Relaxed structures from a DFT study of pyridine adsorbed on bare β-Mo2N(001)

They can include metastable forms and reference structures, such as a clean host or a free molecule. Learned potentials proposed many of the starting structures, and made any amorphous part.

A slab (C5H5Mo64N33), relaxed in r2SCAN+rVV10 with the first 48 atoms held:
107
Lattice="12.0144 0 0 0 12.0144 0 0 0 27" pbc="T T F"
Mo 3.004 0 5
Mo 9.011 0 5
Mo 0 3.004 5
Mo 6.007 3.004 5
Mo 3.004 6.007 5
Mo 9.011 6.007 5
Mo 0 9.011 5
Mo 6.007 9.011 5
N 4.505 1.502 5.111
N 10.513 1.502 5.111
N 1.502 4.505 5.111
N 7.509 4.505 5.111
N 4.505 7.509 5.111
N 10.513 7.509 5.111
N 1.502 10.513 5.111
N 7.509 10.513 5.111
Mo 0 0 5.221
Mo 6.007 0 5.221
Mo 3.004 3.004 5.221
Mo 9.011 3.004 5.221
Mo 0 6.007 5.221
Mo 6.007 6.007 5.221
Mo 3.004 9.011 5.221
Mo 9.011 9.011 5.221
Mo 1.502 1.502 6.975
Mo 7.509 1.502 6.975
Mo 4.505 4.505 6.975
Mo 10.513 4.505 6.975
Mo 1.502 7.509 6.975
Mo 7.509 7.509 6.975
Mo 4.505 10.513 6.975
Mo 10.513 10.513 6.975
N 3.004 0 7.085
N 9.011 0 7.085
N 0 3.004 7.085
N 6.007 3.004 7.085
N 3.004 6.007 7.085
N 9.011 6.007 7.085
N 0 9.011 7.085
N 6.007 9.011 7.085
Mo 4.505 1.502 7.196
Mo 10.513 1.502 7.196
Mo 1.502 4.505 7.196
Mo 7.509 4.505 7.196
Mo 4.505 7.509 7.196
Mo 10.513 7.509 7.196
Mo 1.502 10.513 7.196
Mo 7.509 10.513 7.196
Mo -0.001 0.002 8.895
N 1.497 1.496 9.064
N 7.508 1.503 9.076
N 4.497 4.497 9.093
N 10.511 4.506 9.076
N 1.504 7.507 9.076
N 7.517 7.517 9.093
N 4.508 10.511 9.076
N 10.518 10.517 9.064
Mo 6.007 0.001 9.189
Mo 2.976 2.98 9.221
Mo 8.998 3.016 9.177
Mo -0.001 6.007 9.189
Mo 6.006 6.008 9.183
Mo 3.017 8.998 9.181
Mo 9.034 9.039 9.221
Mo 3.008 0.003 9.304
Mo 9.017 0.004 9.308
Mo 6.007 3.006 9.312
Mo 12.01 2.998 9.308
Mo 3.003 6.005 9.311
Mo 9.009 6.007 9.312
Mo 6.01 9.012 9.311
Mo 12.011 9.006 9.303
N 0.007 12.008 10.884
Mo 4.522 1.5 10.97
Mo 10.552 1.462 11.035
Mo 1.501 4.524 10.968
Mo 7.495 4.52 10.984
Mo 4.511 7.504 10.985
Mo 10.515 7.492 10.97
Mo 1.467 10.548 11.002
Mo 7.49 10.514 10.967
Mo 7.514 1.516 11.06
Mo 1.551 1.556 11.116
Mo 4.509 4.511 11.079
Mo 10.499 4.501 11.06
Mo 1.516 7.508 11.059
Mo 7.504 7.506 11.079
Mo 4.507 10.499 11.059
Mo 10.459 10.464 11.116
N 6.009 0.002 11.376
N 3.038 3.039 11.42
N 8.976 3.039 11.354
N -0.001 6.006 11.376
N 6.002 6.013 11.385
N 3.024 8.991 11.365
N 8.976 8.977 11.42
N 10.963 1.052 13.056
C 1.024 10.99 13.148
C 0.306 1.375 13.218
C 10.639 11.709 13.218
C 1.334 0.414 13.274
C 11.6 10.681 13.274
H 0.49 2.381 13.583
H 9.633 11.525 13.583
H 2.274 0.701 13.734
H 11.312 9.74 13.734
H 1.678 10.336 13.726

A slab (C5H5Mo64N33), relaxed in r2SCAN+rVV10 with the first 48 atoms held:
107
Lattice="12.0144 0 0 0 12.0144 0 0 0 27" pbc="T T F"
Mo 3.004 0 5
Mo 9.011 0 5
Mo 0 3.004 5
Mo 6.007 3.004 5
Mo 3.004 6.007 5
Mo 9.011 6.007 5
Mo 0 9.011 5
Mo 6.007 9.011 5
N 4.505 1.502 5.111
N 10.513 1.502 5.111
N 1.502 4.505 5.111
N 7.509 4.505 5.111
N 4.505 7.509 5.111
N 10.513 7.509 5.111
N 1.502 10.513 5.111
N 7.509 10.513 5.111
Mo 0 0 5.221
Mo 6.007 0 5.221
Mo 3.004 3.004 5.221
Mo 9.011 3.004 5.221
Mo 0 6.007 5.221
Mo 6.007 6.007 5.221
Mo 3.004 9.011 5.221
Mo 9.011 9.011 5.221
Mo 1.502 1.502 6.975
Mo 7.509 1.502 6.975
Mo 4.505 4.505 6.975
Mo 10.513 4.505 6.975
Mo 1.502 7.509 6.975
Mo 7.509 7.509 6.975
Mo 4.505 10.513 6.975
Mo 10.513 10.513 6.975
N 3.004 0 7.085
N 9.011 0 7.085
N 0 3.004 7.085
N 6.007 3.004 7.085
N 3.004 6.007 7.085
N 9.011 6.007 7.085
N 0 9.011 7.085
N 6.007 9.011 7.085
Mo 4.505 1.502 7.196
Mo 10.513 1.502 7.196
Mo 1.502 4.505 7.196
Mo 7.509 4.505 7.196
Mo 4.505 7.509 7.196
Mo 10.513 7.509 7.196
Mo 1.502 10.513 7.196
Mo 7.509 10.513 7.196
Mo 3.002 9.003 8.888
N 1.499 1.502 9.074
N 7.502 1.495 9.089
N 4.505 4.5 9.074
N 10.519 4.514 9.093
N 1.502 7.511 9.063
N 7.505 7.509 9.078
N 4.489 10.505 9.084
N 10.51 10.514 9.076
Mo 12.002 0.014 9.184
Mo 3.002 2.999 9.185
Mo 9.012 3.006 9.178
Mo 0.023 6.03 9.224
Mo 6.019 5.994 9.183
Mo 9.011 9.011 9.193
Mo 5.992 11.988 9.216
Mo 3.026 0.006 9.305
Mo 9.009 0 9.309
Mo 0.005 3.008 9.31
Mo 6.004 2.999 9.31
Mo 2.98 5.985 9.286
Mo 9.009 6.008 9.313
Mo 5.997 9.015 9.318
Mo 12.01 9.005 9.311
N 2.987 9.012 10.875
Mo 4.505 1.524 10.97
Mo 10.504 1.508 10.982
Mo 1.505 4.487 10.976
Mo 7.515 4.5 10.983
Mo 10.493 7.512 10.974
Mo 4.453 7.556 10.982
Mo 1.525 10.474 10.983
Mo 7.532 10.51 10.971
Mo 1.488 1.498 11.057
Mo 7.516 1.507 11.075
Mo 4.523 4.524 11.055
Mo 10.51 4.499 11.079
Mo 1.476 7.428 11.123
Mo 7.511 7.495 11.062
Mo 10.51 10.526 11.06
Mo 4.569 10.578 11.152
N 6.053 0.042 11.413
N 11.989 0.021 11.365
N 3.007 3.007 11.37
N 9.01 3.006 11.377
N 6.028 5.999 11.369
N 11.975 5.971 11.42
N 9.011 9.011 11.384
C 4.171 8.315 13.094
N 4.248 9.748 13.124
C 1.672 8.413 13.246
C 1.763 9.887 13.171
C 3.087 10.448 13.214
C 2.884 7.673 13.279
H 3.196 11.495 13.484
H 5.013 7.851 13.61
H 2.879 6.666 13.678
H 0.99 10.455 13.684
H 0.809 7.987 13.751

A slab (C5H5Mo64N33), relaxed in rev-vdW-DF2 with the first 48 atoms held:
107
Lattice="12.0456 0 0 0 12.0456 0 0 0 27.0702" pbc="T T F"
Mo 3.012 0 5.013
Mo 9.034 0 5.013
Mo 0 3.012 5.013
Mo 6.023 3.012 5.013
Mo 3.012 6.023 5.013
Mo 9.034 6.023 5.013
Mo 0 9.034 5.013
Mo 6.023 9.034 5.013
N 4.517 1.506 5.124
N 10.54 1.506 5.124
N 1.506 4.517 5.124
N 7.529 4.517 5.124
N 4.517 7.529 5.124
N 10.54 7.529 5.124
N 1.506 10.54 5.124
N 7.529 10.54 5.124
Mo 0 0 5.235
Mo 6.023 0 5.235
Mo 3.012 3.012 5.235
Mo 9.034 3.012 5.235
Mo 0 6.023 5.235
Mo 6.023 6.023 5.235
Mo 3.012 9.034 5.235
Mo 9.034 9.034 5.235
Mo 1.506 1.506 6.993
Mo 7.529 1.506 6.993
Mo 4.517 4.517 6.993
Mo 10.54 4.517 6.993
Mo 1.506 7.529 6.993
Mo 7.529 7.529 6.993
Mo 4.517 10.54 6.993
Mo 10.54 10.54 6.993
N 3.012 0 7.103
N 9.034 0 7.103
N 0 3.012 7.103
N 6.023 3.012 7.103
N 3.012 6.023 7.103
N 9.034 6.023 7.103
N 0 9.034 7.103
N 6.023 9.034 7.103
Mo 4.517 1.506 7.215
Mo 10.54 1.506 7.215
Mo 1.506 4.517 7.215
Mo 7.529 4.517 7.215
Mo 4.517 7.529 7.215
Mo 10.54 7.529 7.215
Mo 1.506 10.54 7.215
Mo 7.529 10.54 7.215
Mo -0.001 0.001 8.928
N 1.503 1.502 9.086
N 7.529 1.507 9.104
N 4.51 4.511 9.118
N 10.539 4.517 9.104
N 1.507 7.527 9.104
N 7.535 7.535 9.118
N 4.519 10.538 9.104
N 10.543 10.543 9.086
Mo 6.023 0.001 9.211
Mo 2.987 2.992 9.243
Mo 9.022 3.023 9.2
Mo -0.001 6.023 9.211
Mo 6.021 6.024 9.205
Mo 3.023 9.023 9.204
Mo 9.054 9.058 9.243
Mo 3.019 0.007 9.32
Mo 9.038 0.001 9.324
Mo 0 3.008 9.325
Mo 6.023 3.013 9.332
Mo 3.011 6.021 9.331
Mo 9.033 6.023 9.332
Mo 6.025 9.035 9.331
Mo 12.039 9.027 9.319
N 0.008 12.038 10.924
Mo 4.534 1.505 11.011
Mo 1.506 4.536 11.008
Mo 7.516 4.529 11.022
Mo 4.521 7.524 11.025
Mo 10.541 7.512 11.011
Mo 7.51 10.539 11.008
Mo 1.473 10.572 11.034
Mo 7.532 1.518 11.093
Mo 10.576 1.469 11.067
Mo 1.55 1.552 11.146
Mo 4.52 4.522 11.111
Mo 10.528 4.514 11.093
Mo 1.516 7.528 11.093
Mo 7.524 7.526 11.111
Mo 4.518 10.529 11.093
Mo 10.494 10.496 11.146
N 6.024 0.001 11.394
N 3.041 3.041 11.436
N 9.003 3.043 11.373
N -0.001 6.022 11.394
N 6.018 6.028 11.4
N 3.029 9.017 11.385
N 9.005 9.005 11.435
N 10.994 1.052 13.089
C 1.026 11.02 13.192
C 1.339 0.414 13.316
C 0.308 1.381 13.255
C 11.632 10.707 13.316
C 10.665 11.738 13.255
H 0.491 2.395 13.621
H 9.651 11.555 13.621
H 2.288 0.702 13.778
H 11.343 9.758 13.777
H 1.689 10.357 13.763

A slab (C5H5Mo64N33), relaxed in vdW-DF2 with the first 48 atoms held:
107
Lattice="12.3616 0 0 0 12.3616 0 0 0 27.7803" pbc="T T F"
Mo 3.091 0 5.144
Mo 9.271 0 5.144
Mo 0 3.091 5.144
Mo 6.181 3.091 5.144
Mo 3.091 6.181 5.144
Mo 9.271 6.181 5.144
Mo 0 9.271 5.144
Mo 6.181 9.271 5.144
N 4.635 1.545 5.259
N 10.817 1.545 5.259
N 1.545 4.635 5.259
N 7.726 4.635 5.259
N 4.635 7.726 5.259
N 10.817 7.726 5.259
N 1.545 10.817 5.259
N 7.726 10.817 5.259
Mo 0 0 5.372
Mo 6.181 0 5.372
Mo 3.091 3.091 5.372
Mo 9.271 3.091 5.372
Mo 0 6.181 5.372
Mo 6.181 6.181 5.372
Mo 3.091 9.271 5.372
Mo 9.271 9.271 5.372
Mo 1.545 1.545 7.177
Mo 7.726 1.545 7.177
Mo 4.635 4.635 7.177
Mo 10.817 4.635 7.177
Mo 1.545 7.726 7.177
Mo 7.726 7.726 7.177
Mo 4.635 10.817 7.177
Mo 10.817 10.817 7.177
N 3.091 0 7.29
N 9.271 0 7.29
N 0 3.091 7.29
N 6.181 3.091 7.29
N 3.091 6.181 7.29
N 9.271 6.181 7.29
N 0 9.271 7.29
N 6.181 9.271 7.29
Mo 4.635 1.545 7.404
Mo 10.817 1.545 7.404
Mo 1.545 4.635 7.404
Mo 7.726 4.635 7.404
Mo 4.635 7.726 7.404
Mo 10.817 7.726 7.404
Mo 1.545 10.817 7.404
Mo 7.726 10.817 7.404
Mo -0.001 0.002 9.147
N 1.539 1.538 9.343
N 10.824 10.823 9.343
N 7.728 1.546 9.357
N 4.626 4.627 9.375
N 10.816 4.634 9.357
N 1.547 7.725 9.357
N 7.735 7.736 9.375
N 4.636 10.815 9.357
Mo 6.182 0.001 9.46
Mo 3.064 3.07 9.496
Mo 9.256 3.106 9.451
Mo -0.001 6.18 9.46
Mo 6.179 6.183 9.453
Mo 3.104 9.257 9.458
Mo 9.292 9.298 9.496
Mo 3.1 0.013 9.613
Mo 0.003 3.086 9.618
Mo 6.185 3.096 9.622
Mo 3.092 6.182 9.621
Mo 9.266 6.177 9.622
Mo 6.18 9.27 9.621
Mo 12.349 9.262 9.612
Mo 9.276 12.359 9.618
N 0.007 12.355 11.191
Mo 4.665 1.537 11.318
Mo 1.538 4.667 11.316
Mo 7.709 4.653 11.331
Mo 4.643 7.719 11.334
Mo 10.825 7.697 11.318
Mo 7.695 10.824 11.316
Mo 1.498 10.864 11.337
Mo 10.867 1.495 11.369
Mo 1.616 1.614 11.45
Mo 7.741 1.562 11.402
Mo 4.637 4.639 11.421
Mo 10.8 4.621 11.402
Mo 1.56 7.735 11.401
Mo 7.723 7.725 11.421
Mo 10.749 10.746 11.45
Mo 4.627 10.802 11.401
N 6.182 0.002 11.7
N 9.231 3.131 11.682
N 6.175 6.188 11.709
N 12.36 6.18 11.7
N 3.113 9.249 11.695
N 3.133 3.134 11.751
N 9.228 9.229 11.751
N 11.316 1.046 13.455
C 1.03 11.331 13.582
C 1.34 0.412 13.741
C 0.318 1.374 13.667
C 11.949 11.022 13.74
C 10.988 12.044 13.667
H 0.494 2.391 13.999
H 9.971 11.868 13.998
H 1.698 10.662 14.122
H 2.292 0.697 14.174
H 11.664 10.069 14.173
